Relaxed point defects in Ti3GeO8 (C222)

Each is one defect in a periodic cell, named by the atoms that it adds and removes. Nearby atoms may have rearranged, and its site needn't be the most stable one. Unless it was free, the lattice is the bulk crystal's, which may come from another functional.

Mo in place of one Ti atom (Ge6MoO48Ti17, atomic moments summing to 1.9 μB), loosely relaxed in r2SCAN:
72
Lattice="0 -9.5649 0 0 0 -10.5933 7.9446 -4.7824 -5.2967" pbc="T T T"
Ti 6.622 -11.947 -14.571
O 6.644 -9.951 -14.539
O 6.609 -4.384 -14.539
O 5.292 -12.432 -13.24
O 5.301 -6.681 -13.246
Ge 5.294 -4.774 -13.246
O 3.962 -9.95 -11.959
O 6.642 -9.172 -11.958
Ti 3.972 -11.952 -11.926
Ti 6.627 -7.169 -11.931
O 6.611 -5.163 -11.944
O 3.989 -4.393 -11.944
O 5.273 -11.524 -10.585
Ti 5.309 -9.574 -10.625
O 0.013 -7.603 -10.585
O 5.311 -7.61 -10.618
O 2.661 -6.738 -10.613
O 7.932 -6.745 -10.583
Ti 2.65 -4.784 -10.601
O 2.639 -2.823 -10.609
O 7.876 -12.409 -10.536
Ti 7.872 -4.793 -10.528
O 1.351 -9.964 -9.263
O 6.639 -9.951 -9.252
O 3.989 -9.189 -9.279
Ti 3.991 -7.168 -9.3
Ti 1.324 -2.391 -9.288
Ti 6.601 -11.934 -9.249
O 3.984 -5.168 -9.246
O 1.315 -4.394 -9.25
O 6.583 -4.427 -9.219
Ge 2.695 -9.592 -7.994
O 2.705 -7.684 -8.002
O 2.672 -1.92 -7.968
O 5.293 -12.451 -7.924
O 7.932 -11.462 -7.925
O 7.939 -7.65 -7.942
O 0.006 -6.692 -7.941
O 5.299 -6.691 -7.942
Ge 0.014 -4.763 -7.948
Ge 5.273 -4.793 -7.923
O 0.012 -2.859 -7.949
O 1.347 -9.198 -6.66
Ti 3.977 -11.957 -6.62
O 3.967 -9.964 -6.648
O 6.634 -9.173 -6.644
Mo 1.343 -7.268 -6.632
Ti 6.612 -7.168 -6.621
O 6.594 -5.166 -6.628
O 1.301 -5.126 -6.631
O 3.976 -4.394 -6.635
Ti 7.944 -14.342 -5.304
O 5.302 -11.523 -5.296
Ti 5.302 -9.56 -5.294
O 5.291 -7.602 -5.303
O 2.635 -6.751 -5.292
O 7.94 -6.74 -5.298
Ti 2.625 -4.757 -5.299
O 2.64 -2.817 -5.297
O 1.339 -9.943 -3.963
O 3.96 -9.169 -3.954
Ti 3.974 -7.162 -3.971
O 3.978 -5.169 -3.955
Ti 1.316 -2.388 -3.965
O 1.311 -4.382 -3.932
Ge 2.645 -9.556 -2.655
O 2.645 -7.654 -2.65
O 2.637 -1.898 -2.651
Ge 0 -4.777 -2.642
O 1.333 -9.177 -1.355
Ti 1.323 -7.169 -1.329
O 1.309 -5.163 -1.343

Mo in place of one Ti atom (Ge6MoO48Ti17, charge -2, atomic moments summing to 1.9 μB), loosely relaxed in r2SCAN:
72
Lattice="0 -9.5649 0 0 0 -10.5933 7.9446 -4.7824 -5.2967" pbc="T T T"
O 7.93 -7.076 -15.875
Ti 6.634 -11.978 -14.578
O 6.672 -9.958 -14.552
O 6.578 -4.432 -14.503
O 5.303 -12.43 -13.227
O 5.286 -6.687 -13.235
Ge 5.274 -4.778 -13.223
O 6.634 -9.173 -11.956
O 3.959 -4.381 -11.956
O 3.966 -9.949 -11.931
Ti 6.63 -7.166 -11.929
O 6.597 -5.17 -11.924
Ti 3.976 -2.395 -11.919
Ti 7.943 -14.339 -10.591
O 5.312 -11.524 -10.599
Ti 5.301 -9.561 -10.6
O 0.004 -7.627 -10.591
O 5.287 -7.61 -10.625
O 2.637 -6.735 -10.602
O 7.939 -6.742 -10.587
Ti 2.583 -4.752 -10.567
O 2.669 -2.8 -10.579
Mo -0.001 -0.161 -10.59
Ti 6.622 -11.951 -9.267
O 6.664 -9.95 -9.28
Ti 3.976 -7.174 -9.283
O 3.985 -5.151 -9.306
O 6.603 -4.379 -9.267
Ti 1.312 -2.284 -9.279
O 1.433 -9.919 -9.188
O 4.015 -9.174 -9.211
O 1.351 -4.436 -9.198
O 5.282 -12.422 -7.959
O 7.933 -7.639 -7.962
O 5.251 -6.68 -8
Ge 5.241 -4.769 -7.999
O 7.939 -11.472 -7.944
Ge 7.93 -9.553 -7.94
Ge 2.706 -9.549 -7.889
O 2.665 -7.642 -7.929
O 0.005 -6.69 -7.93
Ge 0.017 -4.77 -7.945
O 0.015 -2.857 -7.915
O 2.689 -1.894 -7.881
O 6.597 -9.222 -6.685
O 6.529 -5.137 -6.717
O 3.946 -4.391 -6.663
O 3.958 -9.933 -6.576
O 1.34 -9.162 -6.626
Ti 1.322 -7.171 -6.627
Ti 6.641 -7.066 -6.616
O 1.287 -5.164 -6.607
Ti 3.974 -2.392 -6.607
O 5.3 -11.518 -5.277
Ti 5.361 -9.533 -5.322
O 0.009 -7.596 -5.29
O 5.272 -7.585 -5.313
O 2.639 -6.741 -5.292
Ti 2.644 -4.777 -5.29
O 2.651 -2.827 -5.268
O 1.352 -9.954 -3.969
Ti 3.972 -7.174 -3.979
O 3.977 -5.166 -3.952
Ti 1.32 -2.385 -3.965
O 3.993 -9.163 -3.925
O 1.316 -4.389 -3.926
Ge 2.673 -9.557 -2.664
O 2.645 -7.642 -2.661
O 2.659 -1.903 -2.652
O 1.368 -9.208 -1.391
Ti 1.316 -7.196 -1.316
O 1.277 -5.17 -1.334

Mo in place of one Ti atom (Ge6MoO48Ti17, charge -1, atomic moments summing to 2.8 μB), loosely relaxed in r2SCAN:
72
Lattice="0 -9.5649 0 0 0 -10.5933 7.9446 -4.7824 -5.2967" pbc="T T T"
Ti 6.621 -11.944 -14.565
O 6.633 -9.94 -14.533
O 6.574 -4.389 -14.509
O 5.286 -12.434 -13.219
O 7.936 -11.469 -13.215
Ge 7.943 -9.567 -13.229
O 5.293 -6.69 -13.23
Ge 5.278 -4.782 -13.218
Ti 3.977 -11.949 -11.92
O 3.966 -9.95 -11.944
O 6.634 -9.179 -11.935
Ti 6.622 -7.172 -11.916
O 6.604 -5.173 -11.932
O 3.986 -4.404 -11.924
O 5.291 -11.523 -10.581
Mo 0.002 -9.559 -10.591
Ti 5.298 -9.568 -10.591
O 5.299 -7.608 -10.595
O 0.005 -7.494 -10.591
O 2.673 -6.739 -10.607
O 7.938 -6.742 -10.59
Ti 2.642 -4.779 -10.594
O 2.657 -2.83 -10.584
Ti 6.623 -11.955 -9.27
O 6.639 -9.947 -9.252
Ti 3.969 -7.176 -9.272
O 6.601 -4.394 -9.255
Ti 1.328 -2.407 -9.266
O 1.375 -9.954 -9.22
O 3.973 -9.177 -9.238
O 3.98 -5.168 -9.243
O 1.316 -4.404 -9.23
O 7.941 -7.665 -7.955
O 5.292 -6.698 -7.952
Ge 5.282 -4.777 -7.96
O 5.293 -12.434 -7.942
Ge 2.668 -9.562 -7.927
O 2.656 -7.653 -7.944
O 0.004 -2.879 -7.924
O 2.653 -1.913 -7.936
O 6.63 -9.189 -6.653
O 6.578 -5.177 -6.676
Ti 3.978 -11.959 -6.622
O 3.965 -9.947 -6.638
O 1.345 -9.175 -6.638
Ti 1.321 -7.174 -6.621
Ti 6.621 -7.19 -6.628
O 1.31 -5.165 -6.635
O 3.984 -4.398 -6.64
O 5.269 -11.522 -5.272
Ti 0.002 -9.561 -5.295
Ti 5.304 -9.568 -5.293
O 0.002 -7.604 -5.297
O 5.298 -7.613 -5.295
O 2.656 -6.742 -5.304
Ti 2.648 -4.78 -5.298
O 2.636 -2.825 -5.3
O 1.346 -9.953 -3.964
O 3.965 -9.181 -3.956
Ti 3.968 -7.167 -3.973
Ti 1.328 -2.392 -3.977
O 3.975 -5.169 -3.937
O 1.313 -4.397 -3.949
Ge 2.666 -9.566 -2.669
O 2.666 -7.648 -2.665
O 0.013 -6.685 -2.665
Ge 0.003 -4.785 -2.655
O 2.651 -1.91 -2.658
O 1.366 -9.168 -1.387
O 1.315 -5.157 -1.35
Ti 1.323 -7.161 -1.327
O 0.002 -2.056 -0.002

Mo in place of one Ti atom (Ge6MoO48Ti17, charge +1, atomic moments summing to 0.9 μB), loosely relaxed in r2SCAN:
72
Lattice="0 -9.5649 0 0 0 -10.5933 7.9446 -4.7824 -5.2967" pbc="T T T"
Ti 6.588 -11.959 -14.601
O 6.594 -4.393 -14.551
O 6.652 -9.986 -14.524
O 5.293 -6.688 -13.251
Ge 5.286 -4.777 -13.252
O 5.3 -12.432 -13.244
O 6.637 -9.174 -11.953
O 3.984 -4.392 -11.953
O 3.953 -9.951 -11.942
Ti 6.635 -7.167 -11.933
O 6.609 -5.168 -11.95
Ti 3.969 -2.389 -11.924
O 5.29 -11.522 -10.592
Ti 5.305 -9.57 -10.623
O 0.013 -7.601 -10.569
O 5.306 -7.6 -10.618
O 7.929 -6.75 -10.582
O 2.654 -6.744 -10.6
Ti 2.648 -4.783 -10.6
O 2.642 -2.823 -10.607
O 7.916 -12.402 -10.544
Ti 7.865 -4.81 -10.521
O 1.345 -9.96 -9.257
O 3.978 -9.161 -9.262
Ti 4.011 -7.157 -9.317
O 3.988 -5.165 -9.252
Ti 1.323 -2.39 -9.292
Ti 6.592 -11.921 -9.238
O 6.627 -9.948 -9.24
O 1.311 -4.394 -9.246
O 6.582 -4.41 -9.226
Ge 2.688 -9.593 -7.989
O 2.68 -7.666 -7.964
O 0.003 -2.857 -7.952
O 2.667 -1.916 -7.964
O 5.294 -12.445 -7.929
O 7.928 -11.465 -7.923
Ge 7.939 -9.561 -7.932
O 7.933 -7.653 -7.939
O 0.04 -6.719 -7.903
O 5.286 -6.691 -7.941
Ge 0.011 -4.755 -7.944
Ge 5.271 -4.789 -7.924
O 1.336 -9.189 -6.657
O 3.959 -9.96 -6.638
O 6.634 -9.173 -6.628
Mo 1.331 -7.267 -6.639
Ti 6.612 -7.167 -6.62
O 6.591 -5.169 -6.635
O 1.295 -5.132 -6.632
O 3.967 -4.391 -6.639
Ti 3.961 -2.396 -6.63
O 5.294 -11.533 -5.298
Ti 5.295 -9.557 -5.298
O 5.276 -7.605 -5.304
O 2.604 -6.777 -5.336
O 7.936 -6.742 -5.296
Ti 7.942 -4.781 -5.304
Ti 2.614 -4.742 -5.3
O 2.636 -2.819 -5.296
O 1.338 -9.948 -3.963
Ti 3.983 -7.173 -3.955
O 3.962 -5.189 -3.967
Ti 1.313 -2.388 -3.953
O 3.969 -9.174 -3.94
O 1.306 -4.387 -3.932
Ge 2.642 -9.559 -2.651
O 2.637 -7.652 -2.662
O 2.639 -1.902 -2.648
O 1.328 -9.17 -1.355
Ti 1.32 -7.17 -1.325
O 1.307 -5.169 -1.342

Mo in place of one Ti atom (Ge16MoO128Ti47, charge +2), relaxed in r2SCAN:
192
Lattice="-10.5928 -9.5649 0 -10.5928 9.5649 0 0 -9.5649 -10.5933" pbc="T T T"
O -10.581 -17.167 -10.567
O -7.957 -16.309 -10.566
O -13.238 -12.392 -10.589
O -15.892 -11.521 -10.589
O -5.298 -11.528 -10.591
Ti -5.3 -9.568 -10.589
Ti -13.237 -4.78 -10.588
O -13.24 -2.819 -10.592
Ti -14.566 -11.956 -9.259
Ti -3.972 -11.956 -9.275
Ti -9.263 -11.938 -9.275
O -9.254 -9.948 -9.252
O -1.342 -9.177 -9.25
Ti -17.178 -7.161 -9.306
Ti -11.919 -7.173 -9.268
Ti -6.619 -7.174 -9.268
Ti -1.36 -7.185 -9.306
O -17.194 -5.17 -9.251
O -9.283 -4.4 -9.251
Ti -9.275 -2.409 -9.275
O -11.897 -14.769 -9.236
O -14.571 -13.961 -9.243
O -9.279 -13.953 -9.229
O -14.559 -9.951 -9.244
O -3.958 -9.956 -9.246
O -11.933 -9.173 -9.248
O -6.633 -9.174 -9.246
O -17.233 -9.144 -9.235
O -11.903 -5.173 -9.247
O -6.604 -5.175 -9.249
O -14.578 -4.392 -9.245
O -9.258 -0.395 -9.229
Ge -10.613 -14.298 -7.966
Ge -7.924 -0.051 -7.967
O -10.552 -16.255 -7.901
O -10.598 -12.413 -7.95
O -13.244 -11.468 -7.942
O -7.945 -11.464 -7.942
Ge -13.243 -9.561 -7.947
Ge -7.946 -9.558 -7.945
O -18.577 -7.654 -7.902
O -13.252 -7.653 -7.948
O -7.943 -7.652 -7.947
O -2.624 -7.653 -7.935
O -15.914 -6.693 -7.933
O -10.595 -6.695 -7.945
O -5.286 -6.694 -7.948
Ge -15.889 -4.782 -7.944
Ge -10.591 -4.791 -7.945
Ge -5.294 -4.788 -7.947
O -15.887 -2.873 -7.942
O -10.593 -2.883 -7.943
O -5.293 -2.879 -7.943
O -13.243 -1.909 -7.941
O -7.94 -1.934 -7.949
Ge -13.24 -0.002 -7.944
O -17.217 -4.391 -6.651
O -11.91 -0.39 -6.652
O -11.879 -13.955 -6.634
Ti -11.92 -11.939 -6.615
Ti -6.603 -11.932 -6.639
O -11.935 -9.948 -6.641
O -6.627 -9.947 -6.645
O -14.559 -9.175 -6.644
O -9.254 -9.173 -6.643
O -3.949 -9.172 -6.64
Ti -14.565 -7.171 -6.622
Ti -9.268 -7.174 -6.623
Ti -3.971 -7.176 -6.622
O -19.867 -5.2 -6.643
O -14.586 -5.175 -6.641
O -9.282 -5.174 -6.643
O -3.977 -5.173 -6.644
O -11.908 -4.4 -6.644
O -6.601 -4.4 -6.641
Ti -11.933 -2.415 -6.639
Ti -6.616 -2.409 -6.614
O -6.657 -0.393 -6.634
O -9.261 0.417 -6.643
Mo -9.267 2.39 -6.602
O -10.591 -11.517 -5.296
Ti -15.881 -9.574 -5.302
Ti -10.594 -9.552 -5.299
Ti -5.294 -9.557 -5.291
O -15.914 -7.602 -5.305
O -10.594 -7.599 -5.294
O -5.286 -7.6 -5.291
O -18.573 -6.746 -5.329
O -13.251 -6.747 -5.291
O -7.943 -6.749 -5.294
O -2.622 -6.745 -5.306
Ti -13.243 -4.79 -5.291
Ti -7.943 -4.795 -5.299
Ti -2.656 -4.774 -5.302
O -18.525 -2.8 -5.283
O -13.245 -2.829 -5.299
O -7.946 -2.831 -5.296
O -2.647 -2.822 -5.298
O -15.885 -1.954 -5.298
O -10.605 -1.982 -5.282
O -5.296 -1.96 -5.299
O -10.556 1.963 -5.328
Ti -18.488 -4.692 -5.246
Ti -10.643 -0.091 -5.245
Ti -9.289 -11.93 -3.956
Ti -11.918 -7.174 -3.969
Ti -6.62 -7.173 -3.969
O -17.203 -5.179 -3.951
O -19.888 -4.395 -3.971
O -3.983 -4.394 -3.952
Ti -14.566 -2.391 -3.975
Ti -9.249 -2.417 -3.956
Ti -3.972 -2.391 -3.967
O -9.241 -0.388 -3.972
O -3.961 -0.389 -3.953
O -9.258 -9.949 -3.944
O -11.93 -9.173 -3.948
O -6.631 -9.174 -3.946
O -11.905 -5.173 -3.947
O -6.607 -5.174 -3.949
O -14.587 -4.396 -3.947
O -9.28 -4.399 -3.943
O -14.543 -0.387 -3.947
O -11.927 0.395 -3.95
O -6.627 0.393 -3.941
Ti -11.958 2.412 -3.933
Ti -6.581 2.37 -3.933
O -11.91 4.388 -3.941
Ge -5.298 -4.782 -2.65
O -5.298 -2.874 -2.651
Ge -2.646 -0.002 -2.65
O -7.952 1.913 -2.67
O -10.586 2.87 -2.669
O -13.246 -7.657 -2.648
O -7.94 -7.653 -2.637
O -15.89 -6.69 -2.648
O -10.599 -6.694 -2.635
O -5.292 -6.689 -2.646
Ge -15.879 -4.77 -2.635
Ge -10.595 -4.788 -2.644
O -15.891 -2.867 -2.648
O -10.59 -2.879 -2.644
O -18.54 -1.903 -2.643
O -13.24 -1.915 -2.647
O -7.949 -1.908 -2.645
O -2.646 -1.907 -2.65
Ge -18.535 0.004 -2.644
Ge -13.252 -0.015 -2.635
Ge -7.947 -0.002 -2.645
O -13.242 1.908 -2.649
Ge -10.59 4.783 -2.645
O -10.59 6.691 -2.646
O -17.196 -4.395 -1.351
O -11.933 -0.388 -1.352
O -9.259 0.393 -1.356
O -9.277 4.389 -1.356
O -9.254 -9.173 -1.339
Ti -9.268 -7.174 -1.322
O -14.573 -5.183 -1.341
O -9.281 -5.174 -1.34
O -11.899 -4.397 -1.336
O -6.608 -4.394 -1.344
Ti -17.219 -2.39 -1.325
Ti -11.91 -2.392 -1.325
Ti -6.614 -2.391 -1.322
Ti -1.329 -2.391 -1.322
O -17.229 -0.385 -1.336
O -6.635 -0.392 -1.347
O -1.335 -0.388 -1.344
O -14.555 0.399 -1.341
O -3.958 0.387 -1.347
Ti -14.567 2.408 -1.322
Ti -9.268 2.391 -1.322
Ti -3.97 2.375 -1.323
O -14.578 4.396 -1.347
O -11.901 5.174 -1.346
O -13.241 -6.757 -0.001
Ti -13.248 -4.769 -0.006
Ti -7.945 -4.776 -0.004
O -7.946 -2.822 0.001
O -10.592 -1.954 -0.003
Ti -15.882 -0.014 -0.006
Ti -10.596 0.006 0.001
O -15.889 1.973 -0.001
O -10.597 1.965 -0.008
O -5.295 1.958 -0.004
O -13.242 2.825 -0.004
O -7.94 2.817 -0.008
Ti -7.941 4.776 0.001
O -7.946 6.736 -0.004
O -10.591 7.604 0.001
Ti -10.591 9.558 -0.004
